Relaxed structures: Ni3Sn4 with Ga on 6 of 12 Sn sites

The cell and atoms relaxed within their starting symmetry. The learned potential PET-MAD chose the sites of any additives.

The crystal (Ga2Ni3Sn2), relaxed in r2SCAN:
{"group": "C2/m", "cell": {"a": 11.957, "b": 4.022, "c": 4.856, "beta": 105.36}, "sites": [["Ga", "4i", 0.1843, 0, 0.8238], ["Ni", "2a", 0, 0, 0], ["Ni", "4i", 0.2105, 0, 0.3309], ["Sn", "4i", 0.0774, 0.5, 0.3242]]}
